Relaxed point defects in Mg3Ga4Al2Te12 (P1)

Each is one defect in a periodic cell, named by the atoms that it adds and removes. Nearby atoms may have rearranged, and its site needn't be the most stable one. Unless it was free, the lattice is the bulk crystal's, which may come from another functional.

Mg in place of one Al atom (Al11Ga24Mg19Te72, charge -1), relaxed in r2SCAN:
126
Lattice="0.8794 14.3908 8.275 -15.4497 5.2182 8.2792 9.6332 -13.1778 8.2746" pbc="T T T"
Te -0.783 1.745 3.817
Mg 1.89 -2.461 4.132
Te -4.845 3.696 4.671
Mg -1.891 -0.6 4.751
Ga -5.762 1.301 5.243
Te 3.977 -3.869 5.385
Te 1.061 5.384 5.401
Te -3.162 6.999 5.842
Te -0.154 -2.32 5.92
Ga 0.087 2.952 5.918
Ga 3 -6.27 5.955
Ga -9.557 2.94 5.964
Te -3.995 -0.198 6.533
Te 5.001 -7.474 7.147
Te -7.563 1.757 7.147
Te 2.082 1.752 7.149
Te -0.824 10.928 7.152
Te 0.993 -5.705 7.669
Te -11.561 3.525 7.682
Te -1.927 3.514 7.66
Mg 1.04 -0.797 7.805
Mg -1.905 8.422 7.846
Al -2.897 1.186 8.511
Al -5.773 10.358 8.51
Te -9.433 6.843 8.844
Te 3.136 -2.352 8.862
Te 0.181 6.849 8.854
Te -1.094 -0.389 9.628
Te -4.062 8.713 9.622
Ga -0.944 4.731 9.847
Ga 1.991 -4.452 9.855
Ga -10.563 4.75 9.885
Ga -3.851 13.875 9.862
Te 7.63 -7.487 9.997
Te -4.921 1.713 10.047
Te 4.717 1.673 10.017
Te -7.83 10.866 10.002
Te 1.809 10.871 10.028
Te -1.958 12.328 10.782
Te 3.908 -5.955 10.909
Te -8.621 3.255 10.914
Te 0.997 3.257 10.905
Mg 6.779 -9.972 11.007
Mg -5.787 -0.768 10.973
Mg 3.832 -0.787 11.003
Mg -8.719 8.413 10.991
Mg 0.902 8.419 11.004
Te -0.071 -3.947 11.41
Te -12.617 5.242 11.437
Te -2.98 5.234 11.432
Te -5.903 14.425 11.43
Ga 2.776 -8.272 11.741
Ga -9.762 0.939 11.74
Ga -0.173 0.938 11.689
Ga -3.099 10.106 11.65
Ga -12.701 10.153 11.738
Te -3.743 -2.337 12.103
Te 5.889 -2.346 12.113
Te -6.674 6.846 12.116
Te 2.956 6.847 12.115
Mg -1.022 -6.424 12.346
Mg 8.623 -6.444 12.348
Mg -6.861 11.958 12.345
Mg 5.685 2.746 12.361
Mg -3.943 2.768 12.374
Te -7.732 -0.285 12.936
Te 1.852 -0.265 12.921
Te -10.674 8.923 12.936
Te -1.076 8.922 12.926
Al -4.839 -4.529 13.044
Al 4.787 -4.547 13.031
Al 1.862 4.647 13.041
Al -10.675 13.847 13.047
Al -7.767 4.653 13.051
Ga -8.678 -2.66 13.496
Ga 0.944 -2.658 13.467
Ga -11.62 6.543 13.496
Ga -1.972 6.539 13.479
Te 1.023 -7.829 13.642
Te -1.876 1.356 13.642
Te -4.806 10.531 13.61
Te 7.743 1.347 13.657
Te -3.156 -6.16 14.137
Te 3.542 3.013 14.136
Te -8.999 12.208 14.137
Ga -2.825 -1.053 14.214
Ga 6.791 -1.069 14.235
Te -6.086 3.026 14.155
Ga -5.745 8.138 14.216
Te 2.782 -4.197 14.73
Te -6.827 -4.184 14.762
Te -9.756 5.017 14.762
Te -0.127 5.003 14.755
Te -12.662 14.213 14.762
Te -0.813 -2.232 15.408
Te -3.74 6.95 15.419
Te -4.827 -0.469 15.935
Te 4.756 -0.489 15.908
Te -7.75 8.714 15.943
Mg -1.868 -4.735 16.12
Mg 4.831 4.409 16.139
Mg -4.797 4.451 16.128
Mg -7.712 13.635 16.119
Al -5.755 -2.792 16.815
Al -8.675 6.391 16.813
Al 0.965 6.364 16.816
Al -11.593 15.587 16.826
Te 6.897 2.831 17.137
Te -2.713 2.863 17.11
Te -5.631 12.039 17.105
Te -3.973 -4.359 17.928
Te -6.912 4.805 17.944
Te -9.82 13.998 17.942
Te 2.714 4.773 17.952
Ga -3.831 0.759 18.136
Ga -6.761 9.954 18.14
Te -1.109 6.875 18.281
Te -1.895 -0.724 19.179
Te -4.829 8.46 19.186
Mg -2.002 4.423 19.267
Te -5.885 1.261 19.694
Te -8.812 10.443 19.712
Ga -5.981 6.152 20.01
Te 0.045 2.873 20.397
Te -3.957 4.933 21.216
Ga -4.89 2.547 21.764
